Relaxed structures from a DFT study of the reaction H2 → H* + H* (dissociative adsorption) on bare TiN(100)

They can include metastable forms and reference structures, such as a clean host or a free molecule. Learned potentials proposed many of the starting structures, and made any amorphous part.

A slab (H2N52Ti52), relaxed in r2SCAN+rVV10 with the first 52 atoms held:
106
Lattice="10.77 0 0 0 10.77 0 0 0 22.5" pbc="T T F"
N 0 0 6
Ti 2.071 0.414 6
N 4.142 0.828 6
Ti 6.213 1.243 6
N 8.285 1.657 6
Ti 10.356 2.071 6
N 1.657 2.485 6
Ti 3.728 2.9 6
N 5.799 3.314 6
Ti 7.87 3.728 6
N 9.941 4.142 6
Ti 1.243 4.557 6
N 3.314 4.971 6
Ti 5.385 5.385 6
N 7.456 5.799 6
Ti 9.527 6.213 6
N 0.828 6.628 6
Ti 2.9 7.042 6
N 4.971 7.456 6
Ti 7.042 7.87 6
N 9.113 8.285 6
Ti 0.414 8.699 6
N 2.485 9.113 6
Ti 4.557 9.527 6
N 6.628 9.941 6
Ti 8.699 10.356 6
Ti 0 0 8.112
N 2.071 0.414 8.112
Ti 4.142 0.828 8.112
N 6.213 1.243 8.112
Ti 8.285 1.657 8.112
N 10.356 2.071 8.112
Ti 1.657 2.485 8.112
N 3.728 2.9 8.112
Ti 5.799 3.314 8.112
N 7.87 3.728 8.112
Ti 9.941 4.142 8.112
N 1.243 4.557 8.112
Ti 3.314 4.971 8.112
N 5.385 5.385 8.112
Ti 7.456 5.799 8.112
N 9.527 6.213 8.112
Ti 0.828 6.628 8.112
N 2.9 7.042 8.112
Ti 4.971 7.456 8.112
N 7.042 7.87 8.112
Ti 9.113 8.285 8.112
N 0.414 8.699 8.112
Ti 2.485 9.113 8.112
N 4.557 9.527 8.112
Ti 6.628 9.941 8.112
N 8.699 10.356 8.112
N 0 0.002 10.242
Ti 2.07 0.415 10.226
N 4.142 0.829 10.241
Ti 6.213 1.244 10.227
N 8.285 1.659 10.241
Ti 10.354 2.082 10.238
N 1.656 2.486 10.242
Ti 3.725 2.9 10.225
N 5.801 3.315 10.242
Ti 7.882 3.731 10.239
N 9.941 4.142 10.232
Ti 1.231 4.555 10.239
N 3.313 4.97 10.242
Ti 5.389 5.384 10.225
N 7.458 5.799 10.242
Ti 9.53 6.202 10.237
N 0.828 6.627 10.242
Ti 2.899 7.04 10.227
N 4.971 7.456 10.24
Ti 7.043 7.871 10.226
N 9.114 8.283 10.242
Ti 0.415 8.696 10.224
N 2.485 9.113 10.241
Ti 4.557 9.528 10.226
N 6.629 9.942 10.241
Ti 8.699 10.359 10.224
Ti 4.144 0.827 12.236
Ti 8.282 1.655 12.237
Ti 1.662 2.481 12.236
Ti 5.798 3.314 12.237
Ti 3.315 4.971 12.237
Ti 7.451 5.803 12.237
Ti 0.831 6.632 12.237
Ti 4.97 7.458 12.236
Ti 9.114 8.285 12.237
Ti 2.486 9.115 12.236
Ti 6.628 9.94 12.236
Ti -0.001 10.768 12.237
Ti 9.942 4.144 12.271
N 2.072 0.414 12.392
N 6.213 1.241 12.393
N 10.357 2.062 12.39
N 3.729 2.899 12.392
N 7.861 3.726 12.393
N 1.252 4.559 12.393
N 5.384 5.386 12.392
N 9.526 6.223 12.391
N 2.901 7.043 12.391
N 7.041 7.872 12.393
N 0.415 8.7 12.392
N 4.557 9.528 12.392
N 8.699 10.355 12.391
H 10.287 3.987 14.485
H 9.596 4.296 14.487

A slab (H2N52Ti52), relaxed in r2SCAN+rVV10 with the first 52 atoms held:
106
Lattice="10.77 0 0 0 10.77 0 0 0 22.5" pbc="T T F"
N 0 0 6
Ti 2.071 0.414 6
N 4.142 0.828 6
Ti 6.214 1.243 6
N 8.285 1.657 6
Ti 10.356 2.071 6
N 1.657 2.485 6
Ti 3.728 2.9 6
N 5.799 3.314 6
Ti 7.87 3.728 6
N 9.942 4.142 6
Ti 1.243 4.557 6
N 3.314 4.971 6
Ti 5.385 5.385 6
N 7.456 5.799 6
Ti 9.527 6.214 6
N 0.828 6.628 6
Ti 2.9 7.042 6
N 4.971 7.456 6
Ti 7.042 7.87 6
N 9.113 8.285 6
Ti 0.414 8.699 6
N 2.485 9.113 6
Ti 4.557 9.527 6
N 6.628 9.942 6
Ti 8.699 10.356 6
Ti 0 0 8.112
N 2.071 0.414 8.112
Ti 4.142 0.828 8.112
N 6.214 1.243 8.112
Ti 8.285 1.657 8.112
N 10.356 2.071 8.112
Ti 1.657 2.485 8.112
N 3.728 2.9 8.112
Ti 5.799 3.314 8.112
N 7.87 3.728 8.112
Ti 9.942 4.142 8.112
N 1.243 4.557 8.112
Ti 3.314 4.971 8.112
N 5.385 5.385 8.112
Ti 7.456 5.799 8.112
N 9.527 6.214 8.112
Ti 0.828 6.628 8.112
N 2.9 7.042 8.112
Ti 4.971 7.456 8.112
N 7.042 7.87 8.112
Ti 9.113 8.285 8.112
N 0.414 8.699 8.112
Ti 2.485 9.113 8.112
N 4.557 9.527 8.112
Ti 6.628 9.942 8.112
N 8.699 10.356 8.112
N -0.001 0.002 10.242
Ti 2.07 0.415 10.226
N 4.141 0.829 10.241
Ti 6.213 1.243 10.227
N 8.285 1.659 10.241
Ti 10.354 2.083 10.242
N 1.656 2.486 10.241
Ti 3.724 2.899 10.225
N 5.801 3.314 10.242
Ti 7.881 3.731 10.235
N 9.942 4.142 10.231
Ti 1.233 4.555 10.235
N 3.313 4.97 10.241
Ti 5.389 5.384 10.225
N 7.458 5.799 10.242
Ti 9.53 6.2 10.241
N 0.828 6.626 10.242
Ti 2.899 7.041 10.227
N 4.971 7.455 10.24
Ti 7.043 7.871 10.226
N 9.114 8.283 10.242
Ti 0.414 8.695 10.224
N 2.485 9.113 10.24
Ti 4.557 9.527 10.225
N 6.629 9.941 10.24
Ti 8.699 10.359 10.224
Ti 4.144 0.827 12.236
Ti 8.281 1.654 12.236
Ti 1.662 2.482 12.236
Ti 5.797 3.314 12.236
Ti 3.315 4.971 12.236
Ti 7.451 5.802 12.236
Ti 0.832 6.633 12.236
Ti 4.969 7.457 12.236
Ti 9.113 8.284 12.237
Ti 2.486 9.115 12.235
Ti 6.628 9.94 12.235
Ti -0.001 10.768 12.237
Ti 9.942 4.144 12.27
N 2.072 0.414 12.391
N 6.213 1.241 12.392
N 10.358 2.061 12.396
N 3.729 2.899 12.392
N 7.862 3.726 12.386
N 1.252 4.558 12.386
N 5.384 5.386 12.392
N 9.525 6.223 12.397
N 2.901 7.043 12.392
N 7.041 7.871 12.391
N 0.415 8.7 12.391
N 4.556 9.527 12.391
N 8.698 10.354 12.391
H 10.025 3.768 14.477
H 9.857 4.506 14.48

A slab (H2N52Ti52), relaxed in r2SCAN+rVV10 with the first 52 atoms held:
106
Lattice="10.77 0 0 0 10.77 0 0 0 22.5" pbc="T T F"
N 0 0 6
Ti 2.071 0.414 6
N 4.142 0.828 6
Ti 6.213 1.243 6
N 8.285 1.657 6
Ti 10.356 2.071 6
N 1.657 2.485 6
Ti 3.728 2.9 6
N 5.799 3.314 6
Ti 7.87 3.728 6
N 9.941 4.142 6
Ti 1.243 4.557 6
N 3.314 4.971 6
Ti 5.385 5.385 6
N 7.456 5.799 6
Ti 9.527 6.213 6
N 0.828 6.628 6
Ti 2.9 7.042 6
N 4.971 7.456 6
Ti 7.042 7.87 6
N 9.113 8.285 6
Ti 0.414 8.699 6
N 2.485 9.113 6
Ti 4.557 9.527 6
N 6.628 9.941 6
Ti 8.699 10.356 6
Ti 0 0 8.112
N 2.071 0.414 8.112
Ti 4.142 0.828 8.112
N 6.213 1.243 8.112
Ti 8.285 1.657 8.112
N 10.356 2.071 8.112
Ti 1.657 2.485 8.112
N 3.728 2.9 8.112
Ti 5.799 3.314 8.112
N 7.87 3.728 8.112
Ti 9.941 4.142 8.112
N 1.243 4.557 8.112
Ti 3.314 4.971 8.112
N 5.385 5.385 8.112
Ti 7.456 5.799 8.112
N 9.527 6.213 8.112
Ti 0.828 6.628 8.112
N 2.9 7.042 8.112
Ti 4.971 7.456 8.112
N 7.042 7.87 8.112
Ti 9.113 8.285 8.112
N 0.414 8.699 8.112
Ti 2.485 9.113 8.112
N 4.557 9.527 8.112
Ti 6.628 9.941 8.112
N 8.699 10.356 8.112
N -0.001 0.007 10.249
Ti 2.063 0.444 10.229
N 4.139 0.83 10.245
Ti 6.208 1.246 10.23
N 8.291 1.662 10.248
Ti 10.379 2.104 10.236
N 1.655 2.486 10.241
Ti 3.692 2.895 10.226
N 5.8 3.314 10.244
Ti 7.907 3.734 10.227
N 9.944 4.142 10.241
Ti 1.221 4.523 10.236
N 3.308 4.966 10.249
Ti 5.392 5.382 10.23
N 7.46 5.798 10.244
Ti 9.536 6.184 10.229
N 0.829 6.62 10.249
Ti 2.897 7.032 10.229
N 4.971 7.453 10.241
Ti 7.044 7.871 10.231
N 9.116 8.282 10.243
Ti 0.415 8.698 10.228
N 2.483 9.116 10.243
Ti 4.555 9.527 10.23
N 6.628 9.944 10.241
Ti 8.701 10.366 10.228
Ti 4.14 0.831 12.245
Ti 8.283 1.661 12.245
Ti 5.799 3.314 12.23
Ti 3.316 4.966 12.244
Ti 7.458 5.797 12.242
Ti 0.827 6.629 12.244
Ti 4.97 7.454 12.238
Ti 9.114 8.29 12.235
Ti 2.484 9.107 12.234
Ti 6.629 9.945 12.238
Ti 0.002 10.768 12.244
N 2.074 0.399 12.353
N 6.212 1.245 12.389
N 10.351 2.063 12.366
N 3.742 2.903 12.352
N 7.858 3.725 12.353
N 1.248 4.564 12.365
N 5.387 5.383 12.388
N 9.525 6.228 12.354
N 2.901 7.039 12.388
N 7.043 7.872 12.388
N 0.414 8.699 12.39
N 4.555 9.526 12.388
N 8.698 10.358 12.388
Ti 1.66 2.481 12.475
Ti 9.938 4.147 12.477
H 1.778 2.406 14.215
H 9.832 4.216 14.215

A slab (H2N52Ti52), relaxed in r2SCAN+rVV10 with the first 52 atoms held:
106
Lattice="10.77 0 0 0 10.77 0 0 0 22.5" pbc="T T F"
N 0 0 6
Ti 2.071 0.414 6
N 4.142 0.828 6
Ti 6.214 1.243 6
N 8.285 1.657 6
Ti 10.356 2.071 6
N 1.657 2.485 6
Ti 3.728 2.9 6
N 5.799 3.314 6
Ti 7.87 3.728 6
N 9.942 4.142 6
Ti 1.243 4.557 6
N 3.314 4.971 6
Ti 5.385 5.385 6
N 7.456 5.799 6
Ti 9.527 6.214 6
N 0.828 6.628 6
Ti 2.9 7.042 6
N 4.971 7.456 6
Ti 7.042 7.87 6
N 9.113 8.285 6
Ti 0.414 8.699 6
N 2.485 9.113 6
Ti 4.557 9.527 6
N 6.628 9.942 6
Ti 8.699 10.356 6
Ti 0 0 8.112
N 2.071 0.414 8.112
Ti 4.142 0.828 8.112
N 6.214 1.243 8.112
Ti 8.285 1.657 8.112
N 10.356 2.071 8.112
Ti 1.657 2.485 8.112
N 3.728 2.9 8.112
Ti 5.799 3.314 8.112
N 7.87 3.728 8.112
Ti 9.942 4.142 8.112
N 1.243 4.557 8.112
Ti 3.314 4.971 8.112
N 5.385 5.385 8.112
Ti 7.456 5.799 8.112
N 9.527 6.214 8.112
Ti 0.828 6.628 8.112
N 2.9 7.042 8.112
Ti 4.971 7.456 8.112
N 7.042 7.87 8.112
Ti 9.113 8.285 8.112
N 0.414 8.699 8.112
Ti 2.485 9.113 8.112
N 4.557 9.527 8.112
Ti 6.628 9.942 8.112
N 8.699 10.356 8.112
N 0 0.001 10.235
Ti 2.068 0.417 10.219
N 4.141 0.828 10.243
Ti 6.21 1.261 10.224
N 8.284 1.658 10.241
Ti 10.352 2.069 10.218
N 1.661 2.487 10.237
Ti 3.755 2.908 10.232
N 5.798 3.31 10.248
Ti 7.839 3.723 10.232
N 9.939 4.141 10.238
Ti 1.254 4.558 10.228
N 3.317 4.971 10.241
N 7.457 5.797 10.241
Ti 9.522 6.213 10.228
N 0.828 6.629 10.236
Ti 2.909 7.04 10.229
N 4.974 7.451 10.244
Ti 7.038 7.863 10.229
N 9.112 8.287 10.236
Ti 0.415 8.702 10.218
N 2.486 9.114 10.237
Ti 4.557 9.526 10.23
N 6.628 9.944 10.237
Ti 8.7 10.358 10.219
Ti 5.391 5.359 10.254
Ti 0.001 0.001 12.232
Ti 4.124 0.806 12.241
Ti 8.309 1.657 12.238
Ti 1.652 2.471 12.229
Ti 9.962 4.134 12.229
Ti 3.218 4.966 12.233
Ti 7.549 5.82 12.232
Ti 0.807 6.64 12.232
Ti 4.961 7.546 12.239
Ti 9.114 8.304 12.231
Ti 2.47 9.116 12.233
Ti 6.638 9.96 12.23
N 2.065 0.414 12.388
N 6.22 1.229 12.398
N 10.356 2.067 12.386
N 3.713 2.898 12.362
Ti 5.816 3.191 12.4
N 7.885 3.734 12.361
N 1.237 4.553 12.4
N 9.534 6.219 12.4
N 2.894 7.047 12.388
N 7.046 7.876 12.39
N 0.413 8.705 12.386
N 4.552 9.533 12.403
N 8.705 10.357 12.386
N 5.373 5.44 12.479
H 5.459 5.022 13.443
H 5.754 3.517 14.175
